Relaxed point defects in AlSeBr7 (Pc)

Each is one defect in a periodic cell, named by the atoms that it adds and removes. Nearby atoms may have rearranged, and its site needn't be the most stable one. Unless it was free, the lattice is the bulk crystal's, which may come from another functional.

One interstitial Cu atom (Al8Br56CuSe8, charge +2, atomic moments summing to 0.9 μB), loosely relaxed in r2SCAN+rVV10:
73
Lattice="-13.0363 0 0.0199 -6.5181 12.9033 0.0099 2.716 0 -14.3201" pbc="T T T"
Al -10.225 0.027 -14.286
Br -8.06 0.825 -14.278
Br -1.557 0.895 -14.271
Br -1.445 7.174 -14.278
Al -3.636 6.469 -14.219
Al -10.214 6.593 -14.244
Br -7.995 7.397 -14.218
Br -13.349 10.444 -12.559
Br -6.833 10.583 -12.484
Br -4.746 0.909 -12.38
Br -0.543 4.085 -12.385
Br -7.096 4.189 -12.359
Br 1.802 0.76 -12.341
Br -4.639 7.198 -12.276
Se -2.503 2.841 -12.155
Br -11.081 7.373 -12.242
Se -8.659 9.197 -12.092
Se -8.914 2.766 -11.963
Se -15.2 9.167 -11.959
Br -10.212 4.047 -10.503
Br -3.65 4.057 -10.535
Br -10.036 10.705 -10.543
Br -7.908 1.308 -10.438
Br -1.349 1.303 -10.445
Br -14.217 7.662 -10.443
Br -7.74 7.824 -10.441
Br -16.213 10.561 -10.39
Cu -8.525 12.15 -9.396
Br -6.24 5.523 -9.001
Br -6.198 11.742 -8.961
Br -12.687 11.944 -9.006
Br -12.725 5.462 -8.947
Br -11.984 2.185 -7.352
Br -5.232 2.303 -7.343
Br -11.712 8.688 -7.269
Br -5.24 8.7 -7.264
Al -5.197 0.028 -7.192
Br -2.962 5.619 -7.184
Al -5.132 6.402 -7.167
Br -16.072 12.096 -7.25
Br -9.461 5.586 -7.135
Al -11.622 6.392 -7.125
Br -9.414 12.21 -7.139
Al -5.19 12.852 -7.063
Br -8.516 2.256 -5.261
Br -14.892 8.754 -5.266
Br -1.915 2.389 -5.181
Br -12.639 5.672 -5.167
Br -6.147 5.66 -5.215
Br -6.164 12.044 -5.154
Br -12.571 12.149 -5.203
Br -8.43 8.608 -5.062
Se -10.313 3.679 -4.798
Se -3.757 3.768 -4.781
Se -16.732 10.082 -4.769
Se -10.213 10.047 -4.682
Br -11.588 2.364 -3.35
Br -5.05 2.443 -3.359
Br -9.282 5.1 -3.252
Br -11.619 8.83 -3.292
Br -4.919 8.771 -3.312
Br -15.742 11.588 -3.271
Br -2.801 5.238 -3.238
Br -9.22 11.535 -3.163
Br -1.032 0.934 -1.793
Br -7.535 0.966 -1.844
Br -7.448 7.259 -1.755
Br -13.989 7.536 -1.744
Br -6.518 4.129 -0.053
Br -13.08 4.317 -0.103
Br -6.525 10.631 -0.093
Br -13.048 10.711 -0.073
Al -6.45 0.105 -0.008

One interstitial B atom (Al8BBr56Se8, charge +3), loosely relaxed in r2SCAN+rVV10:
73
Lattice="-13.0363 0 0.0199 -6.5181 12.9033 0.0099 2.716 0 -14.3201" pbc="T T T"
Al -10.245 0.13 -14.267
Al -3.762 0.135 -14.293
Br -8.106 0.975 -14.271
Br -1.336 7.05 -14.261
Al -3.53 6.455 -14.168
Al -10.34 6.648 -14.235
Br -8.006 7.478 -14.212
Br -1.59 0.912 -14.091
Br -6.46 10.339 -12.869
Br -13.217 10.411 -12.639
Br -4.899 1 -12.44
Br 1.766 0.785 -12.3
Br -7.247 4.341 -12.298
Se -8.35 9.151 -12.279
Se -2.708 2.922 -12.165
Br -4.539 7.135 -12.237
Br -10.969 7.429 -12.181
Br -0.655 4.025 -12.146
Se -15.077 9.213 -11.95
Se -9.025 2.839 -11.934
Br -9.466 11.242 -10.55
Br -10.382 4.078 -10.486
Br -3.857 4.112 -10.547
Br -7.569 7.838 -10.529
Br -7.969 1.418 -10.425
Br -14.149 7.701 -10.415
Br -16.078 10.66 -10.441
Br -1.706 1.361 -9.817
B -8.412 12.35 -9.261
Br -12.744 11.963 -9.101
Br -6.32 5.56 -8.952
Br -6.518 11.548 -9.023
Br -12.805 5.448 -8.851
Al -5.227 0.083 -7.355
Br -12.127 2.102 -7.359
Br -5.221 2.349 -7.431
Br -16.25 12.033 -7.444
Br -9.319 12.243 -7.376
Br -5.188 8.712 -7.277
Br -3.004 5.607 -7.171
Br -11.648 8.64 -7.223
Br -9.501 5.459 -7.099
Al -11.629 6.341 -7.055
Al -5.158 6.421 -7.14
Al -5.338 12.773 -7.109
Br -14.772 8.832 -5.455
Br -8.616 2.1 -5.301
Br -12.371 12.167 -5.307
Br -1.997 2.374 -5.165
Br -6.212 5.7 -5.201
Br -6.234 11.899 -5.208
Br -12.64 5.632 -5.091
Br -8.41 8.397 -4.913
Se -10.385 3.552 -4.815
Se -3.811 3.783 -4.766
Se -16.641 10.059 -4.845
Se -10.101 9.962 -4.662
Br -11.701 2.25 -3.393
Br -15.641 11.572 -3.363
Br -5.122 2.464 -3.348
Br -4.696 8.688 -3.345
Br -11.653 8.872 -3.319
Br -9.326 4.895 -3.222
Br -2.839 5.228 -3.222
Br -9.152 11.445 -3.119
Br -7.514 0.957 -1.853
Br -1.143 0.969 -1.74
Br -7.389 7.041 -1.728
Br -14.003 7.662 -1.74
Br -13.082 4.393 -0.178
Br -6.399 10.718 -0.114
Br -6.474 4.042 0
Br -13.032 10.741 0.002

One interstitial B atom (Al8BBr56Se8, charge +1), loosely relaxed in r2SCAN+rVV10:
73
Lattice="-13.0363 0 0.0199 -6.5181 12.9033 0.0099 2.716 0 -14.3201" pbc="T T T"
Br -8.11 0.732 -14.272
Br -1.54 7.224 -14.293
Al -10.309 0.058 -14.232
Al -3.734 6.464 -14.226
Br -8.265 7.473 -14.046
Br -6.732 10.424 -12.78
Br -4.745 0.443 -12.4
Br -6.966 4 -12.423
Br -0.585 3.992 -12.44
Br 1.797 0.84 -12.283
Br -11.087 7.626 -12.319
Se -9.005 10.247 -12.259
Br -13.543 10.608 -12.326
Br -4.663 7.17 -12.22
B -9.032 8.115 -12.201
Se -2.412 2.625 -11.944
Se -8.813 2.658 -11.888
Se -15.334 9.159 -11.87
Br -8.159 7.312 -10.719
Br -3.686 3.907 -10.467
Br -10.066 4.01 -10.451
Br -7.804 1.184 -10.372
Br -1.359 1.182 -10.435
Br -14.262 7.666 -10.396
Br -3.548 10.446 -10.412
Br -9.32 10.597 -9.985
Br -12.609 5.463 -8.995
Br -6.045 11.949 -9.001
Br -6.036 5.337 -8.944
Br -12.745 11.88 -8.938
Br -11.705 2.26 -7.26
Br -5.2 8.614 -7.282
Br -11.684 8.675 -7.299
Br -5.245 2.16 -7.231
Br -9.381 5.627 -7.117
Br -2.824 5.583 -7.07
Al -5.013 6.32 -7.131
Al -11.561 6.384 -7.139
Br -9.442 12.039 -7.123
Al -11.663 12.77 -7.111
Al -18.088 12.874 -7.11
Br -15.916 12.09 -7.047
Br -8.358 2.37 -5.301
Br -8.264 8.792 -5.285
Br -1.88 2.224 -5.184
Br -12.593 5.629 -5.203
Br -6.029 5.606 -5.164
Br -14.915 8.835 -5.206
Br -6.13 12.117 -5.221
Br -12.557 11.995 -5.121
Se -3.723 3.623 -4.815
Se -10.207 3.697 -4.808
Se -10.134 10.101 -4.816
Se -16.782 10.187 -4.797
Br -5.022 2.353 -3.351
Br -11.367 8.713 -3.394
Br -11.436 2.37 -3.324
Br -2.763 5.085 -3.262
Br -9.219 5.168 -3.255
Br -4.936 8.869 -3.29
Br -15.844 11.729 -3.299
Br -9.203 11.574 -3.248
Br -14.142 7.51 -1.889
Br -1.057 0.956 -1.764
Br -7.724 1.173 -1.847
Br -7.632 7.419 -1.652
Br -13.269 10.697 -0.682
Al -6.593 0.042 -0.197
Br -4.382 0.677 -0.076
Br -6.598 4.179 -0.076
Al -13.197 6.567 -0.096
Br -13.257 4.326 -0.006
Br -6.664 10.641 0.011

One interstitial B atom (Al8BBr56Se8, charge -1), loosely relaxed in r2SCAN+rVV10:
73
Lattice="-13.0363 0 0.0199 -6.5181 12.9033 0.0099 2.716 0 -14.3201" pbc="T T T"
Br -8.007 0.86 -14.268
Al -3.756 6.509 -14.284
Al -16.668 12.895 -14.286
Al -10.215 6.366 -14.244
Br -8.109 7.217 -14.215
Br -6.499 10.411 -13.114
Br -4.723 0.692 -12.416
Br 1.83 0.711 -12.387
Br -11.396 6.889 -12.36
Br -7.068 4.12 -12.259
Br -0.58 4.243 -12.333
Br -4.664 7.207 -12.277
Br -13.406 10.467 -12.318
Se -8.592 10.785 -12.171
Se -2.355 2.746 -11.989
Se -8.879 2.676 -11.935
Se -15.296 9.154 -11.911
B -8.783 9.461 -10.818
Br -1.335 1.266 -10.485
Br -3.69 3.952 -10.488
Br -3.528 10.5 -10.502
Br -7.891 1.172 -10.399
Br -10.174 3.914 -10.438
Br -14.383 7.668 -10.336
Br -7.568 8.142 -10.247
Br -10.528 9.636 -10.007
Br -6.25 11.887 -9.054
Br -12.705 5.446 -8.889
Br -6.041 5.383 -8.902
Br -12.924 11.885 -8.79
Br -11.891 2.212 -7.278
Br -5.143 8.68 -7.276
Br -5.218 2.153 -7.236
Al -5.248 12.823 -7.199
Br -9.455 5.712 -7.125
Br -2.815 5.665 -7.053
Al -5.007 6.382 -7.115
Br -9.533 11.955 -7.106
Br -16.088 12.117 -7.111
Al -11.694 12.758 -7.055
Al -11.674 6.342 -7.037
Br -12.023 8.616 -6.957
Br -8.298 2.404 -5.407
Br -6.266 12.056 -5.259
Br -8.435 8.719 -5.189
Br -1.941 2.238 -5.131
Br -12.591 5.475 -5.084
Br -6.037 5.708 -5.141
Br -14.922 8.957 -5.13
Br -12.609 12.073 -5.027
Se -10.186 3.679 -4.847
Se -3.722 3.709 -4.758
Se -16.855 10.228 -4.778
Se -10.272 10.081 -4.675
Br -11.363 2.277 -3.395
Br -5.088 2.476 -3.324
Br -9.213 5.142 -3.282
Br -5.021 8.868 -3.329
Br -15.99 11.818 -3.282
Br -2.697 5.168 -3.216
Br -11.447 8.741 -3.169
Br -9.232 11.555 -3.171
Br -7.703 1.274 -1.902
Br -0.933 0.835 -1.839
Br -14.026 7.29 -1.782
Br -7.625 7.417 -1.751
Br -13.569 10.793 -0.644
Al -6.641 0.088 -0.207
Br -4.407 0.72 -0.162
Br -12.95 4.061 -0.196
Br -6.214 10.608 -0.197
Br -6.577 4.217 -0.107
Br -4.29 7.262 -0.024

One interstitial B atom (Al8BBr56Se8, atomic moments summing to 0.7 μB), loosely relaxed in r2SCAN+rVV10:
73
Lattice="-13.0363 0 0.0199 -6.5181 12.9033 0.0099 2.716 0 -14.3201" pbc="T T T"
Br -8.001 0.779 -14.275
Al -3.812 6.511 -14.305
Al -10.276 6.351 -14.245
Br -8.243 7.352 -13.985
Br -6.494 10.495 -13.159
Br 1.828 0.788 -12.395
Br -11.57 6.788 -12.384
Br -4.709 0.669 -12.333
Br -6.976 4.06 -12.308
Br -0.563 4.372 -12.33
Br -4.723 7.213 -12.291
Br -13.54 10.514 -12.307
Se -8.451 11.044 -12.151
Se -8.829 2.689 -11.939
Se -2.317 2.859 -11.924
Se -15.381 9.128 -11.895
B -8.818 9.546 -10.881
Br -10.092 3.98 -10.465
Br -3.693 4.047 -10.462
Br -3.632 10.473 -10.502
Br -7.872 1.177 -10.399
Br -1.276 1.379 -10.43
Br -14.407 7.68 -10.328
Br -10.599 9.68 -10.32
Br -7.545 8.34 -10.244
Br -6.205 11.903 -9.033
Br -12.72 5.432 -8.911
Br -6.082 5.438 -8.933
Br -12.918 11.851 -8.824
Br -11.794 2.2 -7.298
Br -5.177 8.663 -7.255
Br -5.253 2.14 -7.234
Br -9.46 5.651 -7.151
Br -9.55 11.933 -7.164
Al -5.185 12.814 -7.161
Br -2.846 5.621 -7.057
Al -11.669 6.314 -7.057
Al -5.033 6.361 -7.113
Br -11.952 8.604 -7.068
Br -16.049 12.045 -7.067
Al -11.71 12.745 -7.077
Br -8.277 2.381 -5.404
Br -6.254 12.045 -5.253
Br -1.904 2.237 -5.18
Br -6.067 5.632 -5.168
Br -8.469 8.689 -5.202
Br -14.968 8.834 -5.151
Br -12.592 5.484 -5.098
Br -12.627 12.046 -5.057
Se -10.17 3.633 -4.851
Se -3.706 3.676 -4.777
Se -16.864 10.145 -4.774
Se -10.303 10.058 -4.726
Br -11.338 2.217 -3.412
Br -5.023 2.407 -3.334
Br -9.223 5.094 -3.275
Br -5.076 8.816 -3.335
Br -2.704 5.145 -3.239
Br -11.537 8.736 -3.246
Br -9.281 11.525 -3.201
Br -15.934 11.649 -3.227
Br -0.97 0.839 -1.852
Br -7.648 1.05 -1.857
Br -14.039 7.308 -1.774
Br -7.717 7.414 -1.75
Br -12.852 4.08 -0.274
Br -6.359 10.617 -0.172
Br -13.083 10.721 -0.241
Al -6.522 0.148 -0.072
Br -4.339 0.911 -0.077
Br -6.6 4.215 -0.091
Al -12.894 0.035 0.013
Br -4.359 7.296 -0.049

One interstitial B atom (Al8BBr56Se8, charge +2, atomic moments summing to 0.7 μB), loosely relaxed in r2SCAN+rVV10:
73
Lattice="-13.0363 0 0.0199 -6.5181 12.9033 0.0099 2.716 0 -14.3201" pbc="T T T"
Al -10.187 0.118 -14.265
Al -3.683 0.166 -14.268
Br -8.03 0.924 -14.263
Br -1.498 0.908 -14.26
Al -10.26 6.664 -14.151
Br -10.242 10.755 -14.22
Br -7.973 7.529 -14.127
Br -13.247 10.348 -12.695
Br -6.512 10.479 -12.682
Br -0.331 4.072 -12.494
Br -4.724 1.063 -12.415
Br -4.621 7.205 -12.398
Br 1.827 0.797 -12.311
Se -2.388 3.046 -12.315
Br -7.032 4.242 -12.316
Br -10.937 7.419 -12.099
Se -15.145 9.145 -12.077
Se -8.344 9.2 -12.133
Se -8.845 2.81 -11.922
Br -3.409 4.275 -10.644
Br -14.217 7.607 -10.57
Br -10.159 4.063 -10.455
Br -7.52 7.809 -10.454
Br -16.111 10.569 -10.498
Br -7.847 1.323 -10.432
Br -9.522 11.134 -10.405
Br -2.058 1.262 -9.488
B -8.506 12.28 -9.066
Br -6.303 5.495 -8.951
Br -12.768 11.884 -9.033
Br -12.783 5.417 -8.947
Br -6.578 11.554 -8.911
Br -16.262 12.029 -7.461
Br -12.064 2.149 -7.38
Br -5.202 2.24 -7.378
Br -5.239 8.655 -7.254
Br -2.998 5.56 -7.178
Br -11.772 8.63 -7.226
Br -9.432 11.975 -7.186
Al -11.787 12.879 -7.246
Br -9.532 5.521 -7.12
Al -11.696 6.327 -7.118
Al -5.16 6.355 -7.138
Al -5.326 12.825 -7.096
Br -14.909 8.713 -5.273
Br -8.572 2.214 -5.239
Br -1.961 2.318 -5.162
Br -12.712 5.601 -5.158
Br -6.183 5.624 -5.188
Br -8.449 8.524 -5.151
Br -6.219 12.026 -5.154
Br -12.535 12.099 -5.232
Se -10.355 3.66 -4.775
Se -3.795 3.711 -4.758
Se -16.735 10.063 -4.794
Se -10.211 9.941 -4.658
Br -5.099 2.375 -3.362
Br -4.973 8.785 -3.359
Br -11.636 2.352 -3.323
Br -9.328 5.11 -3.255
Br -11.632 8.75 -3.252
Br -15.726 11.55 -3.29
Br -2.858 5.158 -3.186
Br -9.207 11.411 -3.131
Br -7.484 0.868 -1.863
Br -1.034 0.954 -1.776
Br -7.602 7.541 -1.842
Br -14.007 7.635 -1.635
Br -6.777 4.257 -0.429
Br -12.926 4.408 -0.116
Al -6.47 6.513 -0.112
Br -4.245 7.13 -0.108
Br -6.404 10.714 -0.134

One interstitial Co atom (Al8Br56CoSe8, charge +3, atomic moments summing to 2.1 μB), relaxed in r2SCAN+rVV10:
73
Lattice="-13.0363 0 0.0199 -6.5181 12.9033 0.0099 2.716 0 -14.3201" pbc="T T T"
Al -10.289 0.02 -14.252
Br -3.737 4.13 -14.255
Br -10.464 4.318 -14.293
Al -10.291 6.598 -14.274
Br -1.462 7.214 -14.286
Br -8.046 7.311 -14.295
Al -3.64 6.485 -14.209
Al -3.801 0.029 -14.148
Br -8.156 0.868 -14.113
Br -1.494 0.558 -13.876
Br -6.583 10.3 -12.842
Br -0.313 3.992 -12.632
Br -13.334 10.464 -12.551
Br -6.999 4.174 -12.343
Br -4.629 7.193 -12.255
Br 1.705 0.576 -12.174
Br -4.751 0.923 -12.246
Br -11.053 7.476 -12.237
Se -8.666 9.114 -12.199
Se -2.328 2.99 -12.028
Se -15.162 9.168 -11.93
Se -8.803 2.852 -11.766
Co -7.104 12.421 -11.542
Br -9.287 11.015 -10.782
Br -7.766 7.748 -10.532
Br -3.204 4.348 -10.389
Br -14.158 7.665 -10.436
Br -16.209 10.524 -10.357
Br -7.813 1.342 -10.252
Br -1.365 1.457 -10.269
Br -10.027 4.183 -10.296
Br -6.208 11.658 -9.181
Br -12.744 11.997 -9.063
Br -6.386 5.514 -8.968
Br -12.677 5.468 -8.921
Br -11.891 2.165 -7.492
Br -5.211 2.313 -7.377
Br -3.046 5.678 -7.283
Br -5.377 8.712 -7.275
Br -11.815 8.759 -7.287
Br -16.073 12.033 -7.257
Al -5.208 12.803 -7.316
Al -5.155 0.023 -7.228
Al -5.236 6.426 -7.172
Br -9.51 12.102 -7.249
Br -9.474 5.713 -7.065
Al -11.667 6.479 -7.076
Br -6.279 12.054 -5.415
Br -15.007 8.781 -5.255
Br -12.727 12.188 -5.29
Br -8.539 2.177 -5.206
Br -1.904 2.329 -5.233
Br -6.189 5.631 -5.212
Br -12.672 5.718 -5.142
Br -8.543 8.789 -5.101
Se -10.326 3.595 -4.755
Se -3.748 3.685 -4.823
Se -16.867 10.104 -4.812
Se -10.348 10.234 -4.774
Br -5.013 2.374 -3.364
Br -5.065 8.776 -3.372
Br -11.651 2.314 -3.338
Br -2.819 5.193 -3.295
Br -11.686 8.989 -3.329
Br -15.939 11.599 -3.273
Br -9.373 11.725 -3.255
Br -9.32 5.028 -3.208
Br -14.081 7.496 -1.765
Br -7.364 0.986 -1.722
Br -7.499 7.207 -1.742
Br -1.135 1.038 -1.649
Br -6.47 10.645 -0.166
Br -13.145 10.65 -0.054

One interstitial Co atom (Al8Br56CoSe8, charge +1, atomic moments summing to 3.6 μB), loosely relaxed in r2SCAN+rVV10:
73
Lattice="-13.0363 0 0.0199 -6.5181 12.9033 0.0099 2.716 0 -14.3201" pbc="T T T"
Br -8.141 0.785 -14.289
Al -10.222 6.45 -14.286
Al -3.769 6.479 -14.291
Br -1.558 7.172 -14.301
Br -13.448 10.429 -12.597
Br -4.873 0.84 -12.466
Br -7.002 10.561 -12.499
Br 1.673 0.729 -12.398
Br -0.575 4.035 -12.381
Br -4.767 7.302 -12.37
Br -7.147 4.091 -12.337
Br -11.144 7.226 -12.308
Se -8.891 9.287 -12.168
Se -15.316 9.145 -12.053
Se -2.472 2.726 -12.011
Se -8.973 2.694 -11.946
Br -10.206 10.64 -10.849
Br -3.408 10.544 -10.579
Br -1.597 1.212 -10.452
Br -10.259 3.982 -10.482
Br -3.736 4.046 -10.55
Br -14.355 7.68 -10.488
Br -7.986 1.216 -10.413
Br -6.102 5.579 -9.074
Br -12.725 11.856 -8.956
Br -12.704 5.461 -8.946
Br -6.218 11.701 -8.937
Br -8.208 8.616 -8.838
Br -11.922 2.115 -7.301
Br -5.299 2.18 -7.265
Br -4.818 8.721 -7.309
Br -2.849 5.633 -7.154
Al -5.031 6.345 -7.225
Br -11.757 8.67 -7.215
Co -7.085 9.861 -7.249
Br -15.908 12.125 -7.158
Br -9.404 12.098 -7.173
Al -18.097 12.778 -7.178
Al -11.628 12.803 -7.187
Br -9.447 5.587 -7.109
Al -11.618 6.372 -7.121
Br -8.355 2.408 -5.408
Br -6.182 11.802 -5.375
Br -6.102 5.786 -5.262
Br -1.894 2.381 -5.224
Br -8.179 8.816 -5.238
Br -12.598 5.634 -5.146
Br -14.655 8.854 -5.109
Br -12.47 12.006 -5.136
Se -10.211 3.71 -4.839
Se -3.71 3.768 -4.768
Se -10.214 10.226 -4.794
Se -16.548 10.124 -4.678
Br -11.389 2.304 -3.373
Br -5.007 2.48 -3.324
Br -9.206 5.162 -3.294
Br -11.25 8.8 -3.303
Br -9.19 11.715 -3.298
Br -2.698 5.228 -3.238
Br -4.718 8.795 -3.219
Br -15.652 11.737 -3.238
Br -1.053 0.928 -1.856
Br -7.681 1.178 -1.902
Br -7.477 7.377 -1.86
Br -14.021 7.391 -1.783
Br -13.299 10.767 -0.433
Br -6.586 10.612 -0.195
Al -6.607 0.128 -0.127
Br -4.4 0.804 -0.072
Br -13.137 4.163 -0.107
Br -6.666 4.187 -0.094
Br -10.748 7.202 -0.008
Al -19.543 12.901 0.018

One interstitial Co atom (Al8Br56CoSe8, charge -1, atomic moments summing to 3.5 μB), loosely relaxed in r2SCAN+rVV10:
73
Lattice="-13.0363 0 0.0199 -6.5181 12.9033 0.0099 2.716 0 -14.3201" pbc="T T T"
Br -1.491 0.719 -14.265
Al -10.202 12.887 -14.282
Br -8.295 7.438 -14.152
Br -6.17 10.3 -12.733
Br -11.211 1.155 -12.639
Br -11.675 6.802 -12.529
Br -4.726 0.811 -12.4
Br -4.807 6.818 -12.423
Br -0.634 4.301 -12.347
Br -7.022 4.514 -12.299
Co -3.913 10.259 -12.223
Se -2.332 2.716 -11.961
Se -8.763 2.993 -11.942
Se -2.251 8.415 -11.769
Se -9.049 9.231 -11.754
Br -13.41 9.823 -11.821
Br -16.285 11.644 -10.557
Br -1.262 1.206 -10.502
Br -10.165 4.188 -10.505
Br -7.709 1.601 -10.383
Br -3.617 3.902 -10.406
Br -10.186 10.693 -10.366
Br -8.132 7.778 -10.201
Br -2.666 8.21 -9.471
Br -12.664 5.596 -9.019
Br -6.103 5.452 -8.861
Br -6.467 11.798 -8.922
Br -12.857 12.101 -8.867
Br -11.875 2.157 -7.385
Br -5.196 2.301 -7.196
Br -9.386 5.726 -7.155
Al -11.588 6.434 -7.183
Br -11.754 8.744 -7.226
Al -5.293 12.764 -7.201
Al -5.161 0.003 -7.082
Br -5.388 8.641 -7.066
Br -16.111 12.092 -7.085
Br -9.515 12.118 -7.064
Br -2.898 5.687 -6.985
Al -5.117 6.346 -6.994
Br -14.822 9.005 -5.479
Br -1.748 2.39 -5.36
Br -8.294 2.381 -5.348
Br -12.556 5.629 -5.231
Br -8.416 8.861 -5.246
Br -6.188 12.032 -5.182
Br -12.66 12.149 -5.115
Br -6.058 5.565 -5.024
Se -10.19 3.688 -4.931
Se -3.619 3.669 -4.777
Se -16.741 10.199 -4.848
Se -10.294 10.171 -4.772
Br -11.431 2.302 -3.525
Br -4.754 2.264 -3.297
Br -9.302 5.189 -3.345
Br -4.594 8.743 -3.252
Br -11.541 8.818 -3.328
Br -15.76 11.704 -3.319
Br -2.617 5.149 -3.248
Br -9.324 11.615 -3.199
Br -0.822 0.907 -2.012
Br -7.398 0.841 -1.877
Br -14.111 7.466 -1.896
Br -7.93 7.433 -1.816
Br -6.648 4.074 -0.45
Br -12.845 4.22 -0.442
Br -4.544 7.226 -0.372
Al -6.676 6.345 -0.219
Br -5.821 10.922 -0.186
Al -12.706 0.346 -0.081
Al -13.088 6.465 -0.066
Br -10.57 1.2 -0.03
Br -13.077 10.604 -0.023

One interstitial Co atom (Al8Br56CoSe8, charge -3), relaxed in r2SCAN+rVV10:
73
Lattice="-13.0363 0 0.0199 -6.5181 12.9033 0.0099 2.716 0 -14.3201" pbc="T T T"
Br -8.328 7.324 -14.272
Br -10.269 10.539 -14.277
Al -10.116 12.824 -14.258
Br -1.399 0.642 -14.193
Al -10.459 6.459 -14.224
Br -13.637 10.233 -12.634
Br -4.948 6.817 -12.493
Br 1.996 0.472 -12.425
Br -4.67 0.768 -12.382
Br -0.543 4.214 -12.351
Br -11.624 6.966 -12.312
Se -2.636 9.04 -12.305
Br -7.085 4.425 -12.215
Co -3.78 10.916 -12.172
Se -2.292 2.697 -11.978
Br -6.004 10.187 -12.031
Se -8.783 2.869 -11.908
Se -8.834 9.227 -11.824
Br -10.282 4.007 -10.523
Br -3.603 3.97 -10.514
Br -1.243 1.228 -10.44
Br -7.745 1.384 -10.399
Br -9.735 10.803 -10.381
Br -2.096 7.979 -10.282
Br -8.167 7.648 -10.246
Br -16.353 11.266 -9.988
Br -12.509 5.535 -9.075
Br -5.764 5.719 -9.002
Br -13.045 12.048 -8.892
Br -6.513 11.997 -8.82
Br -5.374 2.487 -7.455
Br -11.203 8.649 -7.526
Br -11.779 2.367 -7.422
Br -9.7 12.324 -7.385
Br -9.172 5.452 -7.259
Al -11.299 6.391 -7.302
Al -5.308 0.187 -7.209
Br -4.408 8.726 -7.234
Al 1.073 0.105 -7.058
Br -2.601 5.462 -7.081
Al -4.694 6.455 -7.11
Br -16.345 12.173 -6.726
Br -7.598 9.089 -5.869
Br -12.374 5.718 -5.358
Br -5.903 5.794 -5.254
Br -12.784 12.592 -5.189
Br -6.691 12.579 -5.176
Br -2.034 2.078 -5.129
Br -8.388 2.167 -5.072
Se -10.162 3.71 -4.929
Se -3.698 3.705 -4.804
Se -9.734 9.531 -4.823
Se -17.13 10.261 -4.495
Br -14.604 9.609 -4.399
Br -12.194 9.03 -3.807
Br -11.577 2.594 -3.425
Br -9.184 5.261 -3.441
Br -5.023 2.559 -3.253
Br -2.562 5.162 -3.324
Br -4.736 8.569 -3.056
Br -9.09 10.849 -2.974
Br -16.847 11.943 -2.884
Br -7.301 0.68 -1.856
Br -1 1.113 -1.865
Br -7.89 7.389 -1.841
Br -14.362 7.323 -1.666
Br -7.042 3.895 -0.362
Br -4.568 6.678 -0.366
Br -6.5 10.768 -0.344
Al -12.796 0.194 -0.204
Al -6.792 6.162 -0.22
Br -10.62 0.893 -0.067
Br -13.044 4.159 -0.146

One interstitial Co atom (Al8Br56CoSe8, charge -2, atomic moments summing to 0.7 μB), loosely relaxed in r2SCAN+rVV10:
73
Lattice="-13.0363 0 0.0199 -6.5181 12.9033 0.0099 2.716 0 -14.3201" pbc="T T T"
Al -10.052 12.884 -14.256
Br -1.378 0.828 -14.213
Al -10.323 6.438 -14.217
Br -8.165 7.241 -14.164
Br -6.647 3.99 -12.896
Br -13.722 10.666 -12.593
Br 2.076 0.427 -12.52
Br -4.551 6.952 -12.496
Br -4.636 0.734 -12.391
Br -11.569 6.99 -12.37
Br -0.62 4.433 -12.3
Se -2.5 9.109 -12.338
Co -3.706 10.965 -12.252
Br -5.922 10.22 -12.011
Se -2.283 2.82 -11.94
Se -8.652 3.086 -11.795
Se -8.737 9.198 -11.802
Br -1.21 1.348 -10.438
Br -10.584 3.616 -10.358
Br -3.66 3.951 -10.434
Br -7.606 1.636 -10.305
Br -7.993 7.584 -10.308
Br -14.878 8.115 -10.292
Br -9.736 10.71 -10.343
Br -16.351 11.324 -10.047
Br -6.165 5.305 -8.907
Br -12.905 5.698 -8.873
Br -12.831 11.921 -8.881
Br -6.532 11.994 -8.713
Br -5.349 8.657 -7.299
Br -5.319 2.208 -7.182
Br -11.949 2.286 -7.157
Br -9.497 5.715 -7.181
Br -2.958 5.702 -7.08
Al -5.17 6.364 -7.13
Al -11.678 6.477 -7.131
Br -11.776 8.79 -7.15
Al -11.776 12.807 -7.078
Br -9.581 12.1 -6.953
Al -5.316 12.893 -7.014
Br -16.128 12.236 -6.892
Br -1.819 2.442 -5.42
Br -8.389 2.445 -5.266
Br -14.987 8.88 -5.323
Br -8.486 8.871 -5.155
Br -6.128 5.638 -5.139
Br -12.598 5.711 -5.129
Br -12.773 12.07 -5.108
Br -6.216 12.099 -5.01
Se -10.258 3.803 -4.86
Se -3.704 3.696 -4.839
Se -16.869 10.186 -4.82
Se -10.385 10.179 -4.722
Br -4.864 2.285 -3.373
Br -11.497 2.485 -3.389
Br -4.998 8.758 -3.402
Br -2.698 5.136 -3.278
Br -9.276 5.278 -3.308
Br -11.605 8.818 -3.26
Br -15.907 11.587 -3.196
Br -9.454 11.668 -3.154
Br -7.295 0.785 -1.858
Br -1.069 1.126 -1.942
Br -14.024 7.368 -1.809
Br -7.704 7.38 -1.823
Br -4.267 7 -0.495
Br -6.531 10.722 -0.473
Br -10.648 0.788 -0.371
Br -6.487 4.017 -0.445
Al -12.809 0.148 -0.315
Br -13.026 4.157 -0.153
Al -6.418 6.293 -0.215
Br -12.766 10.604 -0.073
